Relaxed structures from a DFT study of Si substituting for Al at the Σ9 (221)[1-10] symmetric tilt grain boundary in CsCl-type NiAl

They can include metastable forms and reference structures, such as a clean host or a free molecule. Learned potentials proposed many of the starting structures, and made any amorphous part.

A slab (Al83Ni84Si), relaxed in r2SCAN with the first 21 atoms held:
168
Lattice="6.075 6.075 0 -6.075 6.075 0 0 0 39.63" pbc="T T F"
Ni -2.024 4.349 16.581
Ni 2.026 4.349 16.581
Ni 0.001 10.424 16.581
Ni -4.049 5.957 16.733
Ni 0.001 5.957 16.733
Ni 4.051 5.957 16.733
Al -2.024 2.251 17.849
Al 2.026 2.251 17.849
Al 0.001 8.326 17.849
Al 0.001 0.313 17.891
Al -2.024 6.388 17.891
Al 2.026 6.388 17.891
Al -4.049 4.27 18.435
Al 0.001 4.27 18.435
Al 4.051 4.27 18.435
Ni 0.001 2.087 19.417
Ni -2.024 8.162 19.417
Ni 2.026 8.162 19.417
Ni -4.049 6.499 19.472
Ni 0.001 6.499 19.472
Ni 4.051 6.499 19.472
Al 0.006 0.576 6.517
Al -2.024 6.688 6.525
Al 2.036 6.688 6.525
Ni -4.047 8.003 7.022
Ni 4.06 8.003 7.023
Ni 0.007 8.042 7.124
Al 0.006 3.286 7.247
Al -2.037 9.388 7.2
Al 2.049 9.388 7.2
Ni -2.022 4.568 7.86
Ni 2.034 4.568 7.86
Ni 0.006 10.595 7.902
Al -4.04 5.931 8.227
Al 0.005 5.904 8.198
Al 4.05 5.931 8.226
Ni 0.005 1.223 8.843
Ni -1.964 7.343 8.86
Ni 1.975 7.342 8.86
Al -2.026 2.573 9.29
Al 2.034 2.573 9.29
Si 0.004 8.652 9.309
Ni 0.005 3.945 9.7
Ni -1.971 9.981 9.677
Ni 1.981 9.98 9.677
Al -2.028 5.278 10.206
Al 2.036 5.277 10.206
Al 0.004 11.372 10.222
Ni 0.005 6.68 10.634
Ni -4.045 6.619 10.677
Ni 4.053 6.618 10.677
Al 0.003 1.913 11.182
Al -2.041 7.981 11.196
Al 2.047 7.981 11.196
Ni 0.003 9.314 11.568
Ni -2.015 3.267 11.652
Ni 2.02 3.268 11.652
Al -4.051 4.586 12.1
Al 0.002 4.611 12.094
Al 4.056 4.586 12.099
Ni -2.031 5.953 12.621
Ni 2.032 5.953 12.621
Ni 0.001 12.027 12.629
Al 0.001 7.312 13.038
Al -4.055 7.306 13.053
Al 4.058 7.306 13.053
Ni 0.001 2.548 13.572
Ni -2.029 8.611 13.574
Ni 2.03 8.611 13.574
Al -2.024 3.956 14.04
Al 2.026 3.956 14.04
Al 0.001 10.018 14.021
Ni -4.057 5.31 14.409
Ni 0 5.325 14.404
Ni 4.057 5.309 14.409
Al 0 0.49 15.148
Al -2.028 6.565 15.147
Al 2.03 6.565 15.147
Ni -4.054 8.035 15.361
Ni 0 8.03 15.354
Ni 4.053 8.036 15.362
Al 0.001 3.284 15.898
Al -2.023 9.352 15.899
Al 2.025 9.352 15.899
Al -2.024 5.569 20.411
Al 2.026 5.569 20.411
Al 0.001 11.644 20.411
Al -2.024 2.719 20.874
Al 2.025 2.719 20.874
Ni -4.05 4.188 20.867
Ni 0 4.187 20.867
Ni 4.05 4.187 20.867
Al 0.001 8.794 20.873
Ni 0 1.574 21.796
Ni -2.025 7.649 21.795
Ni 2.025 7.648 21.795
Al -4.049 6.246 22.135
Al 0.001 6.246 22.135
Al 4.051 6.246 22.136
Ni -2.025 4.795 22.661
Ni 2.026 4.795 22.661
Ni 0.001 10.87 22.661
Al 0.001 3.508 23.167
Al -2.024 9.582 23.167
Al 2.026 9.582 23.167
Ni -2.025 2.149 23.573
Ni 2.025 2.149 23.573
Ni 0 8.224 23.573
Al 0.001 0.787 24.09
Al -2.024 6.862 24.09
Al 2.025 6.862 24.09
Ni -4.05 5.527 24.538
Ni 0 5.528 24.538
Ni 4.05 5.528 24.538
Al -2.025 4.174 25.044
Al 2.025 4.174 25.044
Al 0 10.249 25.044
Ni 0.001 2.82 25.522
Ni -2.025 8.895 25.522
Ni 2.025 8.895 25.522
Al -4.05 7.556 25.977
Al 0 7.556 25.977
Al 4.05 7.556 25.977
Ni 0.001 0.122 26.499
Ni -2.024 6.197 26.498
Ni 2.026 6.197 26.499
Al -4.05 4.852 26.919
Al 0 4.852 26.919
Al 4.05 4.852 26.919
Ni -2.024 3.545 27.432
Ni 2.025 3.545 27.432
Ni 0 9.62 27.432
Al 0 2.118 27.889
Al -2.025 8.193 27.889
Al 2.025 8.193 27.889
Ni -4.05 6.824 28.304
Ni 0 6.824 28.304
Ni 4.05 6.824 28.304
Al -2.024 5.574 29.068
Al 2.026 5.574 29.068
Al 0.001 11.649 29.068
Ni -4.048 4.113 29.227
Ni 0.002 4.112 29.227
Ni 4.052 4.113 29.227
Al -2.024 2.793 29.747
Al 2.026 2.793 29.747
Al 0.001 8.868 29.747
Ni 0.001 1.705 30.373
Ni -2.024 7.78 30.372
Ni 2.026 7.78 30.372
Ni -4.048 6.181 30.623
Ni 0.002 6.181 30.623
Ni 4.052 6.181 30.623
Al 0.002 3.768 31.683
Al -2.023 9.842 31.684
Al 2.026 9.843 31.684
Al -2.023 5.973 31.944
Al 2.027 5.972 31.944
Al 0.002 12.047 31.944
Al -4.05 7.877 32.301
Al 0.001 7.877 32.301
Al 4.052 7.877 32.302
Ni -2.024 3.996 33.119
Ni 2.026 3.996 33.12
Ni -4.047 5.569 33.133
Ni 0.003 5.57 33.134
Ni 4.053 5.569 33.133
Ni 0.001 10.071 33.12
